Relaxed structures from a DFT study of these cases:
- W on In's site near the interface of amorphous Al2O3 on amorphous In3GaZn2O8
- W on In's site with added H near the interface of amorphous Al2O3 on amorphous In3GaZn2O8

They can include metastable forms and reference structures, such as a clean host or a free molecule. Learned potentials proposed many of the starting structures, and made any amorphous part.

A periodic cell (Al52Ga10HIn29O158WZn20, charge +4), relaxed in r2SCAN:
271
Lattice="11 0 0 0 11 0 0 0 26.1985" pbc="T T T"
O 0.377 10.138 0.219
In 8.333 3.494 0.317
O 7.531 9.435 0.31
In 2.531 3.767 0.578
O 5.613 7.114 0.682
Zn 6.843 0.191 0.757
Zn 3.56 0.387 0.759
O 9.28 5.185 1.005
Ga 5.744 5.221 1.062
In 3.539 7.469 1.12
In 9.437 9.191 1.06
O 5.989 3.179 1.206
O 1.391 7.798 1.226
In 0.115 6.12 1.375
O 3.862 5.21 1.456
Zn -0.001 2.567 1.58
O 9.138 2.302 1.822
O 3.306 9.73 1.769
Zn 1.361 9.769 1.939
O 3.331 2.071 1.96
O 1.044 4.064 2.288
O 9.431 7.565 2.437
O 5.86 0.126 2.48
O 0.839 0.901 2.531
Zn 8.458 5.774 2.636
O 8.92 10.582 2.585
In 5.347 2.132 2.831
O 6.532 5.596 2.823
O 4.016 7.297 3.232
Ga 2.313 1.588 3.444
Zn 4.071 5.167 3.406
Ga 10.377 0.219 3.491
Zn 8.786 2.76 3.616
In 4.288 9.536 3.594
O 0.573 6.601 3.68
O 0.278 9.542 3.655
O 9.38 4.544 4.03
In 7.327 10.635 4.002
Ga 10.207 7.844 4.108
O 7.13 1.869 4.195
O 4.657 3.504 4.297
In 0.598 4.521 4.292
Zn 2.339 7.166 4.258
O 6.131 8.983 4.301
O 3.413 0.368 4.365
In 6.38 6.932 4.516
O 10.106 1.542 4.745
O 1.694 2.618 4.862
O 2.673 5.343 4.874
O 8.519 7.221 5.038
O 3.013 8.711 5.311
Zn 1.254 9.549 5.333
O 8.788 10.2 5.539
In 6.177 2.949 5.72
O 6.793 5.021 5.73
O 10.866 8.234 5.927
In 8.91 5.204 5.989
In 3.092 3.785 6.082
O 6.439 0.28 6.318
Zn 3.55 0.435 6.291
O 0.021 4.891 6.312
Zn 0.815 1.673 6.399
In 8.965 1.051 6.454
O 5.505 7.223 6.534
O 4.373 2.217 6.706
In 8.894 8.525 6.831
O 1.573 10.762 6.833
O 7.986 2.875 6.86
Zn 0.372 6.631 7.028
In 3.831 8.194 7.198
Zn 5.848 5.515 7.367
H 6.389 8.2 7.376
O 1.889 2.875 7.617
O 9.325 6.581 7.636
O 4.454 10.3 7.699
O 10.457 1.511 7.814
O 1.783 7.806 7.877
O 6.982 8.813 7.937
O 4.173 4.72 8.069
W 6.287 10.952 8.061
Ga 0.993 9.559 8.151
O 8.138 0.067 8.331
O 5.979 1.62 8.721
O 10.219 9.261 8.725
In 3.698 2.682 8.758
In 7.771 3.031 8.918
O 6.844 4.93 8.976
In 0.353 3.041 9.098
Zn 8.718 5.736 9.252
O 4.338 8.078 9.317
O 9.534 3.987 9.601
Zn 2.254 7.5 9.831
O 1.74 9.725 9.84
In 9.469 0.108 9.927
O 3.251 1.067 9.972
In 3.869 10.086 10
O 6.031 10.292 9.958
In 4.841 5.213 10.102
O 2.023 3.628 10.294
Ga 10.208 8.123 10.33
In 6.577 8.277 10.259
O 8.506 7.317 10.387
O 10.832 1.484 10.524
O 0.508 6.882 10.536
O 7.975 1.746 10.633
O 4.739 3.192 10.639
Zn 1.47 0.496 10.722
O 3.213 6.307 11.039
Zn 6.093 1.831 11.098
O 6.029 6.451 11.259
O 9.899 9.604 11.442
Ga 3.114 2.684 11.643
In 1.495 5.263 11.816
In 9.311 2.827 11.893
Zn 7.973 6.288 12.128
O 3.7 9.54 12.053
O 10.931 3.949 12.335
O 2.139 1.267 12.361
In 4.49 7.451 12.36
O 6.247 8.732 12.444
O 7.956 4.418 12.454
O 5.236 1.3 12.696
O 3.018 4.091 12.799
Zn 5.378 10.407 12.915
Ga 9.91 9.023 13.244
O 10.026 1.366 13.306
O 8.649 7.635 13.352
Ga 0.849 1.419 13.647
O 0.589 8.358 13.643
In 2.4 9.449 13.682
O 0.931 5.66 13.919
O 3.378 7.522 14.004
Al 10.981 4.217 14.081
Ga 5.865 2.095 14.244
O 5.691 3.926 14.166
Al 7.549 4.207 14.195
O 7.698 2.385 14.369
Zn 3.835 4.47 14.425
In 7.138 8.509 14.54
O 1.266 10.925 14.605
O 0.946 2.895 14.715
O 6.271 10.414 14.659
O 9.415 4.528 14.819
O 9.372 9.918 14.78
Al 0.73 7.071 14.882
In 9.117 1.073 15.235
O 7.275 5.721 15.247
O 3.047 9.38 15.706
O 10.168 7.237 15.754
O 5.216 1.571 15.917
O 4.043 5.778 15.908
Al 8.968 5.92 15.873
Al 3.624 7.632 15.876
O 5.62 7.689 15.882
O 1.887 6.873 16.167
Al 6.099 0.047 16.291
O 3.001 3.537 16.259
Al 5.784 5.853 16.348
Al 9.753 8.939 16.275
Al 1.811 10.511 16.312
Al 1.205 2.648 16.499
O 8.06 8.488 16.579
O 10.365 2.075 16.659
Al 2.338 5.197 16.698
O 7.78 0.398 16.773
O 2.037 1.149 16.874
O 0.256 9.697 16.936
Al 4.52 2.876 16.967
O 0.618 4.314 17.028
O 5.751 4.169 17.163
O 8.864 5.105 17.424
O 5.467 9.832 17.386
Al 9.764 3.545 17.469
Al 6.534 8.278 17.472
O 3.828 7.754 17.842
O 8.027 2.851 17.861
O 6.624 6.413 17.922
Al 7.261 4.436 18.096
O 2.565 10.247 18.196
Al 7.889 1.193 18.363
O 4.183 2.031 18.449
O 2.522 5.309 18.443
Al 4.071 9.402 18.365
Al 2.511 1.129 18.718
Al 0.799 9.606 18.687
O 1.394 2.576 18.807
Al 2.699 6.965 18.954
Al 1.107 4.375 19.122
O 6.442 0.581 19.19
O 10.162 3.49 19.247
O 1.309 7.99 19.169
O 6.814 8.554 19.233
O 10.137 9.089 19.311
O 9.312 0.866 19.375
O 0.016 5.735 19.51
O 0.782 0.206 19.571
Al 10.866 1.845 19.573
Al 7.202 6.821 19.671
O 7.49 4.751 19.852
Al 10.65 7.437 19.944
Al 5.042 1.54 19.956
Al 9.41 5.045 20.049
O 8.905 6.814 20.056
O 4.516 9.369 20.152
Al 6.368 9.988 20.314
Al 9.458 10.347 20.299
O 3.339 0.872 20.397
O 3.43 6.792 20.539
O 5.878 2.854 20.937
O 1.855 4.305 20.892
O 5.92 6.406 20.854
O 7.954 10.206 21.113
O 0.429 1.906 21.301
Al 6.096 4.662 21.299
Al 4.813 7.776 21.29
O 5.54 0.372 21.429
Al 0.935 0.19 21.473
Al 3.773 10.484 21.509
Al 2.949 5.503 21.631
O 2.062 9.832 21.584
O 0.142 7.427 21.66
O 9.756 4.68 21.757
O 10.396 10.41 21.774
O 6.158 8.772 21.979
Al 1.396 3.091 22.092
O 4.363 4.59 22.215
Al 6.415 1.724 22.258
Al 1.702 8.154 22.411
Al 0.162 5.763 22.565
O 3.634 8.273 22.598
O 8.112 2.138 22.705
Al 7.569 9.489 22.676
O 7.147 4.78 22.818
O 1.933 6.324 22.803
Al 8.699 3.864 22.913
O 2.786 2.391 22.989
O 0.706 4.069 23.317
O 3.94 10.887 23.349
O 0.977 0.427 23.49
Al 4.13 3.41 23.521
O 9.006 8.854 23.516
Al 10.473 9.994 23.47
O 5.573 2.373 23.7
O 7.031 10.954 23.674
Al 2.622 0.874 23.905
O 0.761 8.802 23.9
O 10.186 5.943 24.039
Al 8.33 1.194 24.238
Al 6.572 5.699 24.245
O 5.031 6.403 24.152
Al 4.133 7.856 24.219
Al 5.368 10.728 24.378
Al 9.326 7.362 24.496
O 9.783 0.281 24.616
O 9.27 3.532 24.569
Al 10.954 4.175 24.886
O 7.61 7.035 24.87
O 5.374 9.034 24.861
O 4.012 3.403 25.311
Al 0.464 0.747 25.363
O 2.832 8.043 25.388
O 2.294 0.809 25.602
Al 5.681 2.598 25.605
O 6.576 4.536 25.597
O 7.441 1.748 25.679
Al 1.051 8.448 25.651
O 5.163 0.739 25.849
O 0.327 2.496 25.845
Al 6.563 8.138 25.831
O 10.291 7.811 25.911
O 1.064 5.064 25.981

A periodic cell (Al52Ga10HIn29O158WZn20, charge +4), relaxed in r2SCAN:
271
Lattice="11 0 0 0 11 0 0 0 26.1985" pbc="T T T"
O 0.386 10.116 0.193
In 8.333 3.487 0.301
O 7.553 9.423 0.284
In 2.554 3.764 0.58
Zn 6.875 0.188 0.716
Zn 3.577 0.376 0.737
O 5.624 7.114 0.661
O 9.299 5.157 1.002
In 9.462 9.157 1.018
Ga 5.766 5.222 1.053
In 3.554 7.463 1.104
O 6.016 3.165 1.196
O 1.407 7.783 1.198
O 3.884 5.208 1.446
In 0.132 6.102 1.362
Zn 0.012 2.548 1.558
O 3.339 9.714 1.742
O 9.149 2.265 1.77
O 3.374 2.062 1.93
Zn 1.394 9.747 1.91
O 1.074 4.021 2.276
O 5.914 0.101 2.446
O 9.478 7.535 2.4
O 0.894 0.878 2.484
O 8.978 10.547 2.533
Zn 8.487 5.75 2.645
In 5.381 2.101 2.823
O 6.557 5.601 2.796
O 4.058 7.302 3.214
Ga 10.433 0.192 3.438
Ga 2.352 1.583 3.409
Zn 4.116 5.149 3.396
Zn 8.814 2.739 3.56
O 0.322 9.519 3.632
In 4.332 9.524 3.566
O 0.622 6.572 3.65
In 7.412 10.594 3.938
O 9.424 4.513 4.017
Ga 10.248 7.806 4.077
O 7.169 1.808 4.197
O 3.473 0.368 4.317
O 4.717 3.493 4.279
In 0.645 4.498 4.287
Zn 2.39 7.147 4.258
O 6.16 9.018 4.362
In 6.388 6.924 4.509
O 10.113 1.542 4.624
O 1.769 2.607 4.843
O 2.705 5.312 4.844
O 8.545 7.193 4.985
O 3.045 8.723 5.293
Zn 1.268 9.519 5.327
O 8.843 10.197 5.538
In 6.262 2.949 5.701
O 6.836 5.006 5.678
O 10.889 8.187 5.886
In 8.938 5.109 5.997
In 3.179 3.79 6.092
Zn 3.583 0.405 6.239
O 0.068 4.865 6.32
In 9.023 1.124 6.367
Zn 0.964 1.678 6.374
O 5.413 7.076 6.407
O 4.491 2.145 6.631
O 6.898 0.536 6.677
In 8.88 8.459 6.764
O 1.623 10.726 6.829
O 8.088 2.995 6.858
Zn 0.39 6.615 7.001
In 3.903 8.167 7.153
Zn 5.918 5.503 7.344
O 10.527 1.692 7.595
O 2.029 2.846 7.641
O 9.277 6.527 7.606
O 4.657 10.339 7.585
O 1.813 7.787 7.849
O 4.213 4.636 7.987
O 7.154 9.089 8.072
Ga 0.957 9.535 8.126
W 6.38 10.777 8.194
O 10.186 9.157 8.591
In 3.894 2.524 8.659
H 9.022 10.572 8.705
In 7.756 2.92 8.922
O 8.347 0.225 8.996
O 6.04 1.569 8.96
In 0.339 3.066 9.004
O 6.796 4.853 8.977
Zn 8.585 5.747 9.217
O 4.436 8.115 9.236
O 9.469 4.013 9.645
O 3.173 0.925 9.712
Zn 2.049 7.512 9.809
O 1.685 9.632 9.843
In 4.676 5.221 10.008
In 3.812 10.019 10.035
O 5.966 10.315 10.13
In 6.475 8.251 10.178
O 10.825 1.486 10.344
O 1.778 3.853 10.33
Ga 10.073 8.214 10.255
O 8.397 7.351 10.362
Zn 1.432 0.535 10.512
O 4.499 3.207 10.622
O 0.334 6.941 10.6
O 7.834 2.043 10.946
Zn 5.87 1.8 11.034
O 3.095 6.405 10.976
In 9.244 0.459 11.103
O 5.898 6.424 11.165
Ga 2.852 2.914 11.587
O 9.832 9.534 11.583
In 9.177 3.39 11.766
In 1.353 5.429 11.888
O 3.715 9.491 12.07
O 2.076 1.354 12.196
Zn 7.785 6.522 12.154
In 4.44 7.383 12.359
O 10.903 3.994 12.477
O 6.251 8.59 12.503
O 7.826 4.691 12.586
O 5.283 1.216 12.721
O 2.947 4.267 12.791
Zn 5.427 10.332 12.899
O 9.928 1.24 13.069
Ga 9.919 8.933 13.363
Ga 0.773 1.373 13.486
O 8.645 7.597 13.502
O 0.6 8.303 13.716
In 2.402 9.402 13.675
O 3.367 7.482 14.027
O 0.913 5.652 14.058
Ga 5.88 2.071 14.223
O 5.655 3.902 14.215
Al 10.961 4.216 14.238
Al 7.494 4.254 14.281
O 7.711 2.428 14.379
Zn 3.811 4.47 14.424
O 1.272 10.93 14.511
In 7.082 8.462 14.601
O 0.857 2.768 14.655
O 6.288 10.387 14.669
O 9.397 9.937 14.836
O 9.366 4.535 14.917
Al 0.707 7.072 15.002
In 9.095 1.07 15.196
O 7.228 5.734 15.341
O 3.024 9.371 15.699
O 5.227 1.558 15.908
O 4.007 5.76 15.936
Al 8.926 5.96 15.944
O 10.148 7.261 15.853
Al 3.604 7.622 15.904
O 5.575 7.678 15.93
O 2.976 3.507 16.214
Al 6.097 0.037 16.295
O 1.884 6.892 16.254
Al 9.717 8.967 16.35
Al 1.783 10.513 16.257
Al 1.183 2.609 16.442
Al 5.73 5.846 16.415
O 10.334 2.052 16.636
O 8.027 8.479 16.616
Al 2.299 5.168 16.68
O 7.78 0.392 16.765
O 2.02 1.129 16.847
O 0.578 4.305 16.841
Al 4.504 2.858 16.941
O 0.258 9.712 16.929
O 5.718 4.16 17.204
Al 9.753 3.556 17.42
O 5.452 9.832 17.397
O 8.856 5.128 17.491
Al 6.497 8.272 17.506
O 8.02 2.858 17.838
O 3.829 7.748 17.862
O 6.59 6.407 17.964
Al 7.244 4.429 18.118
O 2.561 10.248 18.193
Al 7.885 1.2 18.345
O 4.164 2.015 18.426
O 2.479 5.274 18.428
Al 4.055 9.4 18.374
Al 2.501 1.121 18.696
Al 0.813 9.609 18.673
O 1.384 2.584 18.758
Al 2.676 6.94 18.936
O 6.439 0.591 19.177
O 10.177 3.494 19.204
Al 1.117 4.353 19.193
O 1.304 7.989 19.163
O 6.804 8.553 19.252
O 10.131 9.09 19.275
O 9.307 0.869 19.358
O 0.779 0.212 19.548
Al 10.859 1.842 19.542
O 0.029 5.729 19.507
Al 7.198 6.822 19.69
Al 5.031 1.544 19.939
O 7.487 4.741 19.869
Al 10.65 7.437 19.931
Al 9.407 5.042 20.014
O 8.908 6.812 20.038
O 4.508 9.37 20.151
Al 6.362 9.997 20.314
Al 9.455 10.346 20.277
O 3.326 0.88 20.387
O 3.428 6.77 20.518
O 5.866 2.854 20.924
O 1.876 4.281 20.901
O 5.92 6.405 20.87
O 7.954 10.208 21.099
O 0.433 1.909 21.271
Al 6.098 4.657 21.301
Al 4.808 7.775 21.277
O 5.534 0.375 21.411
Al 0.938 0.19 21.454
Al 3.768 10.489 21.493
Al 2.958 5.499 21.635
O 0.135 7.426 21.647
O 2.061 9.827 21.559
O 9.766 4.667 21.72
O 10.4 10.404 21.747
O 6.151 8.781 21.972
Al 1.4 3.069 22.097
Al 6.42 1.721 22.241
O 4.368 4.585 22.218
Al 1.7 8.148 22.393
Al 0.152 5.752 22.548
O 3.626 8.254 22.582
O 8.119 2.142 22.669
Al 7.571 9.491 22.664
O 7.157 4.777 22.811
O 1.919 6.313 22.787
Al 8.713 3.867 22.892
O 2.794 2.383 22.987
O 0.701 4.056 23.305
O 3.945 10.875 23.329
Al 10.473 9.984 23.444
O 0.985 0.429 23.458
Al 4.139 3.401 23.517
O 9.008 8.845 23.493
O 7.042 10.964 23.649
O 5.581 2.368 23.686
Al 2.629 0.859 23.891
O 0.768 8.802 23.876
O 10.153 5.914 24.006
O 5.037 6.401 24.137
Al 8.354 1.217 24.212
Al 6.576 5.696 24.234
Al 4.145 7.856 24.201
Al 5.38 10.729 24.354
O 9.277 3.486 24.546
Al 9.326 7.349 24.468
O 9.792 0.273 24.588
O 5.388 9.034 24.837
Al 10.963 4.128 24.881
O 7.614 7.031 24.853
Al 0.471 0.724 25.345
O 4.023 3.393 25.305
O 2.844 8.037 25.366
O 2.3 0.778 25.583
Al 5.691 2.587 25.596
O 6.583 4.533 25.585
Al 1.065 8.433 25.625
O 7.448 1.743 25.652
O 5.174 0.732 25.827
O 0.337 2.471 25.821
Al 6.572 8.136 25.811
O 10.311 7.783 25.872
O 1.068 5.039 25.966

A periodic cell (Al52Ga10HIn29O158WZn20, charge +4), relaxed in r2SCAN:
271
Lattice="11 0 0 0 11 0 0 0 26.1985" pbc="T T T"
O 0.386 10.122 0.216
In 8.329 3.496 0.315
O 7.542 9.43 0.303
In 2.55 3.772 0.581
O 5.611 7.113 0.657
Zn 6.858 0.188 0.757
Zn 3.565 0.388 0.765
O 9.292 5.179 1.003
Ga 5.762 5.226 1.058
In 3.543 7.469 1.115
In 9.445 9.164 1.061
O 6.01 3.18 1.194
O 1.395 7.783 1.216
O 3.878 5.213 1.443
In 0.133 6.101 1.388
Zn 0.019 2.576 1.576
O 9.157 2.298 1.796
O 3.324 9.722 1.762
Zn 1.38 9.75 1.936
O 3.353 2.081 1.954
O 1.054 4.081 2.291
O 9.483 7.548 2.446
O 5.884 0.132 2.479
O 0.876 0.9 2.505
Zn 8.491 5.775 2.647
O 8.949 10.568 2.566
In 5.374 2.139 2.83
O 6.567 5.609 2.799
O 4.019 7.299 3.219
Ga 2.338 1.59 3.439
Zn 4.083 5.181 3.396
Ga 10.408 0.22 3.456
Zn 8.82 2.783 3.585
In 4.326 9.524 3.583
O 0.615 6.622 3.737
O 0.303 9.544 3.665
O 9.434 4.556 4.045
In 7.368 10.636 3.993
Ga 10.242 7.851 4.134
O 7.175 1.873 4.176
O 6.186 8.96 4.242
O 3.426 0.351 4.343
O 4.72 3.545 4.265
In 0.641 4.528 4.315
Zn 2.392 7.172 4.323
In 6.397 6.916 4.52
O 10.13 1.577 4.654
O 1.748 2.628 4.866
O 2.686 5.325 4.861
O 8.565 7.235 5.051
O 3.079 8.733 5.342
Zn 1.31 9.545 5.323
O 8.819 10.238 5.562
In 6.248 2.989 5.683
O 6.879 5.036 5.704
In 8.965 5.186 6.02
O 10.892 8.274 5.985
In 3.154 3.823 6.119
O 6.39 0.166 6.176
Zn 3.606 0.425 6.263
In 9.086 1.14 6.407
Zn 0.998 1.667 6.416
O 0.074 4.897 6.368
O 5.384 7.075 6.417
O 4.448 2.207 6.591
In 8.848 8.524 6.822
O 1.637 10.747 6.829
O 8.023 2.907 6.876
Zn 0.399 6.663 7.042
In 3.951 8.22 7.24
Zn 5.95 5.528 7.36
O 10.604 1.551 7.723
O 2.064 2.83 7.673
O 9.325 6.598 7.671
O 4.455 10.336 7.784
O 1.857 7.833 7.91
W 6.391 10.832 7.891
O 4.221 4.678 7.994
O 7.034 9.034 8.087
Ga 0.998 9.565 8.124
O 8.182 0.332 8.254
O 5.951 1.524 8.604
In 3.984 2.576 8.688
O 10.214 9.288 8.739
In 7.656 2.855 8.972
In 0.389 3.049 9.03
O 6.824 4.858 8.982
Zn 8.69 5.615 9.216
O 4.55 8.159 9.4
O 9.481 3.869 9.589
O 1.797 9.738 9.818
In 9.433 0.091 9.933
Zn 2.103 7.619 9.889
O 3.243 1.175 10.033
In 4.69 5.37 9.968
In 3.913 10.192 10.005
O 6.134 10.428 10.098
In 6.594 8.257 10.23
O 1.897 3.744 10.32
Ga 10.099 8.085 10.291
O 8.444 7.212 10.382
H 6.516 0.216 10.548
O 10.861 1.452 10.463
O 0.414 6.88 10.545
O 4.701 3.381 10.632
Zn 1.467 0.474 10.732
O 8.003 1.587 10.666
O 3.126 6.435 11.004
O 5.96 6.405 11.293
O 9.799 9.541 11.437
Ga 3.024 2.722 11.517
In 9.377 2.724 11.755
In 1.439 5.285 11.803
Zn 6.013 3.236 12.041
Zn 7.851 6.208 12.125
O 3.712 9.629 12.056
O 10.8 4.021 12.326
In 4.464 7.52 12.32
O 2.11 1.3 12.355
O 7.755 4.238 12.421
O 6.245 8.777 12.424
O 5.425 1.411 12.693
O 3.006 4.101 12.749
Zn 5.435 10.518 12.837
Ga 9.86 8.93 13.22
O 10.01 1.36 13.316
O 8.583 7.536 13.364
Ga 0.834 1.415 13.647
O 0.569 8.349 13.629
In 2.388 9.467 13.677
O 0.92 5.641 13.917
O 5.67 3.794 14.028
O 3.358 7.548 13.974
Al 10.935 4.216 14.062
Al 7.569 4.137 14.265
Ga 5.908 1.923 14.384
Zn 3.789 4.387 14.41
In 7.096 8.545 14.515
O 7.693 2.376 14.6
O 1.246 10.926 14.614
O 0.912 2.903 14.705
O 6.25 10.48 14.677
O 9.361 4.569 14.756
O 9.32 9.855 14.751
Al 0.721 7.06 14.866
O 7.206 5.647 15.247
In 9.143 1.012 15.256
O 10.16 7.216 15.739
O 3.027 9.371 15.704
Al 8.91 5.942 15.85
Al 3.604 7.62 15.848
O 4.021 5.748 15.851
O 5.599 7.673 15.861
O 5.2 1.527 16.039
O 2.986 3.515 16.245
O 1.877 6.862 16.151
Al 5.74 5.838 16.347
Al 9.732 8.906 16.264
Al 1.796 10.5 16.319
Al 6.11 0.011 16.367
Al 1.181 2.634 16.491
O 8.041 8.41 16.553
O 10.356 2.063 16.661
Al 2.309 5.182 16.679
O 7.808 0.324 16.813
O 2.017 1.139 16.885
O 0.227 9.686 16.929
Al 4.477 2.862 17.018
O 0.602 4.301 17.015
O 5.717 4.149 17.15
O 8.835 5.08 17.382
O 5.453 9.775 17.397
Al 9.742 3.528 17.471
Al 6.518 8.235 17.471
O 3.812 7.719 17.826
O 8.004 2.826 17.861
O 6.594 6.384 17.913
Al 7.239 4.414 18.08
O 2.548 10.224 18.191
Al 7.878 1.173 18.381
O 2.515 5.285 18.424
Al 4.046 9.364 18.366
O 4.134 2.042 18.503
Al 2.477 1.108 18.743
Al 0.782 9.589 18.684
O 1.371 2.566 18.814
Al 2.686 6.938 18.949
Al 1.103 4.359 19.123
O 6.409 0.559 19.169
O 10.135 3.475 19.243
O 1.297 7.968 19.153
O 6.813 8.521 19.226
O 10.128 9.073 19.314
O 9.3 0.855 19.391
O 0.007 5.715 19.497
O 0.773 0.197 19.563
Al 10.848 1.836 19.582
Al 7.192 6.788 19.672
O 7.478 4.736 19.836
Al 10.642 7.416 19.939
Al 5.017 1.512 19.98
Al 9.402 5.025 20.049
O 8.898 6.792 20.044
O 4.505 9.336 20.144
Al 6.355 9.956 20.309
Al 9.45 10.331 20.304
O 3.313 0.832 20.42
O 3.421 6.769 20.534
O 5.909 6.377 20.85
O 5.878 2.822 20.944
O 1.849 4.292 20.89
O 7.94 10.194 21.103
O 0.422 1.893 21.303
Al 6.086 4.633 21.302
Al 4.809 7.748 21.288
O 5.53 0.341 21.422
Al 0.934 0.177 21.477
Al 3.757 10.432 21.523
Al 2.944 5.485 21.634
O 2.038 9.799 21.57
O 0.134 7.403 21.652
O 9.754 4.663 21.75
O 10.389 10.403 21.774
O 6.159 8.749 21.963
Al 1.392 3.076 22.093
O 4.358 4.566 22.208
Al 6.423 1.683 22.265
Al 1.688 8.138 22.408
Al 0.156 5.747 22.567
O 3.632 8.281 22.584
O 8.118 2.129 22.696
Al 7.561 9.48 22.672
O 7.145 4.768 22.811
O 1.931 6.314 22.802
Al 8.698 3.855 22.912
O 2.782 2.38 22.988
O 0.703 4.059 23.314
O 3.935 10.873 23.35
O 0.982 0.41 23.482
Al 4.134 3.389 23.518
O 8.999 8.847 23.509
Al 10.468 9.983 23.47
O 5.572 2.35 23.696
O 7.028 10.963 23.653
Al 2.621 0.864 23.906
O 0.752 8.786 23.892
O 10.169 5.927 24.03
O 5.03 6.407 24.106
Al 8.346 1.203 24.237
Al 6.568 5.7 24.232
Al 4.138 7.861 24.208
Al 5.369 10.734 24.378
Al 9.323 7.353 24.49
O 9.788 0.271 24.614
O 9.273 3.504 24.564
O 5.386 9.035 24.843
Al 10.96 4.144 24.891
O 7.606 7.033 24.858
O 4.019 3.393 25.305
Al 0.468 0.73 25.371
O 2.836 8.043 25.376
O 2.297 0.795 25.601
Al 5.688 2.591 25.604
O 6.577 4.538 25.582
Al 1.051 8.435 25.646
O 7.444 1.742 25.672
O 0.332 2.481 25.837
Al 6.569 8.14 25.823
O 5.168 0.735 25.851
O 10.291 7.801 25.9
O 1.069 5.048 25.974
